Relaxed structures from a DFT study of these cases:
- the (10-12)[1-210] symmetric tilt grain boundary in hcp Ru; pulled along its normal at 0 K with the lateral lattice held, 32-site bicrystal 2.7 Å across at its narrowest with boundaries 13 Å apart
- a perfect crystal of hcp Ru; pulled normal to (10-12) at 0 K with the lateral lattice held and no shear, in its smallest cell

They can include metastable forms, forms that only their symmetry keeps from distorting, and reference structures, such as a clean host or a free molecule. Many lattices were held, and may come from another functional. Learned potentials proposed many of the starting structures, and made any amorphous part.

A periodic cell (2 Ru atoms), relaxed in PBEsol with the lattice held, which leaves a tensile stress of 38.3 GPa along z:
2
Lattice="1.3462 1.7245 1.7107 -2.6925 0 0 0 -2.8565 3.4213" pbc="T T T"
Ru -1.347 -0.138 1.442
Ru 0 -0.994 3.69

A periodic cell (2 Ru atoms), relaxed in PBEsol with the lattice held, which leaves a tensile stress of 42.6 GPa along z:
2
Lattice="1.3462 1.7245 1.7577 -2.6925 0 0 0 -2.8565 3.5155" pbc="T T T"
Ru -1.346 -0.134 1.512
Ru 0 -0.998 3.761

A periodic cell (2 Ru atoms), relaxed in PBEsol with the lattice held, which leaves a tensile stress of 42.4 GPa along z:
2
Lattice="1.3462 1.7245 1.8048 -2.6925 0 0 0 -2.8565 3.6096" pbc="T T T"
Ru -1.346 -0.13 1.603
Ru 0 -1.002 3.812

A periodic cell (2 Ru atoms), relaxed in PBEsol with the lattice held, which leaves a tensile stress of 40.6 GPa along z:
2
Lattice="1.3462 1.7245 1.8519 -2.6925 0 0 0 -2.8565 3.7038" pbc="T T T"
Ru -1.347 -0.127 1.694
Ru 0 -1.005 3.862

A periodic cell (2 Ru atoms), relaxed in PBEsol with the lattice held, which leaves a tensile stress of 40.0 GPa along z:
2
Lattice="1.3462 1.7245 1.899 -2.6925 0 0 0 -2.8565 3.798" pbc="T T T"
Ru -1.346 -0.127 1.776
Ru 0 -1.005 3.921

A periodic cell (2 Ru atoms), relaxed in PBEsol with the lattice held, which leaves a tensile stress of 43.0 GPa along z:
2
Lattice="1.3462 1.7245 1.7813 -2.6925 0 0 0 -2.8565 3.5626" pbc="T T T"
Ru -1.346 -0.132 1.556
Ru 0 -1 3.788

A periodic cell (2 Ru atoms), relaxed in PBEsol with the lattice held, which leaves a tensile stress of 42.8 GPa along z:
2
Lattice="1.3462 1.7245 1.793 -2.6925 0 0 0 -2.8565 3.5861" pbc="T T T"
Ru -1.346 -0.131 1.578
Ru 0 -1.001 3.801

A periodic cell (2 Ru atoms), relaxed in RPBE with the lattice held, which leaves a tensile stress of 0.1 GPa along z:
2
Lattice="1.3676 1.7519 1.5943 -2.7352 0 0 0 -2.9018 3.1886" pbc="T T T"
Ru -1.369 -0.142 1.328
Ru 0.001 -1.008 3.455

A periodic cell (2 Ru atoms), relaxed in RPBE with the lattice held, which leaves a tensile stress of 14.7 GPa along z:
2
Lattice="1.3676 1.7519 1.6421 -2.7352 0 0 0 -2.9018 3.2843" pbc="T T T"
Ru -1.369 -0.143 1.368
Ru 0.001 -1.007 3.559

A periodic cell (2 Ru atoms), relaxed in RPBE with the lattice held, which leaves a tensile stress of 25.4 GPa along z:
2
Lattice="1.3676 1.7519 1.69 -2.7352 0 0 0 -2.9018 3.3799" pbc="T T T"
Ru -1.369 -0.142 1.412
Ru 0.001 -1.008 3.658

A periodic cell (2 Ru atoms), relaxed in RPBE with the lattice held, which leaves a tensile stress of 32.4 GPa along z:
2
Lattice="1.3676 1.7519 1.7378 -2.7352 0 0 0 -2.9018 3.4756" pbc="T T T"
Ru -1.368 -0.14 1.467
Ru 0 -1.01 3.747

A periodic cell (2 Ru atoms), relaxed in RPBE with the lattice held, which leaves a tensile stress of 35.7 GPa along z:
2
Lattice="1.3676 1.7519 1.7856 -2.7352 0 0 0 -2.9018 3.5713" pbc="T T T"
Ru -1.368 -0.137 1.541
Ru 0 -1.013 3.816

A periodic cell (2 Ru atoms), relaxed in RPBE with the lattice held, which leaves a tensile stress of 35.3 GPa along z:
2
Lattice="1.3676 1.7519 1.8335 -2.7352 0 0 0 -2.9018 3.6669" pbc="T T T"
Ru -1.368 -0.134 1.634
Ru 0 -1.016 3.867

A periodic cell (2 Ru atoms), relaxed in RPBE with the lattice held, which leaves a tensile stress of 33.7 GPa along z:
2
Lattice="1.3676 1.7519 1.8813 -2.7352 0 0 0 -2.9018 3.7626" pbc="T T T"
Ru -1.368 -0.133 1.727
Ru 0 -1.017 3.917

A periodic cell (2 Ru atoms), relaxed in RPBE with the lattice held, which leaves a tensile stress of 33.0 GPa along z:
2
Lattice="1.3676 1.7519 1.9291 -2.7352 0 0 0 -2.9018 3.8582" pbc="T T T"
Ru -1.368 -0.134 1.81
Ru 0 -1.016 3.977

A periodic cell (2 Ru atoms), relaxed in RPBE with the lattice held, which leaves a tensile stress of 35.8 GPa along z:
2
Lattice="1.3676 1.7519 1.8095 -2.7352 0 0 0 -2.9018 3.6191" pbc="T T T"
Ru -1.368 -0.135 1.587
Ru 0 -1.015 3.842

A periodic cell (2 Ru atoms), relaxed in RPBE with the lattice held, which leaves a tensile stress of 35.6 GPa along z:
2
Lattice="1.3676 1.7519 1.8215 -2.7352 0 0 0 -2.9018 3.643" pbc="T T T"
Ru -1.368 -0.135 1.61
Ru 0 -1.015 3.855
